Relaxed crystal structures

Ga2TiO5 (Cmcm), relaxed in HSEsol:
{"group": "Cmcm", "cell": {"a": 3.592, "b": 9.732, "c": 9.894}, "sites": [["Ga", "8f", 0, 0.1372, 0.0578], ["Ti", "4c", 0, 0.8209, 0.25], ["O", "4c", 0, 0.251, 0.25], ["O", "8f", 0, 0.0462, 0.6188], ["O", "8f", 0, 0.3071, 0.576]]}
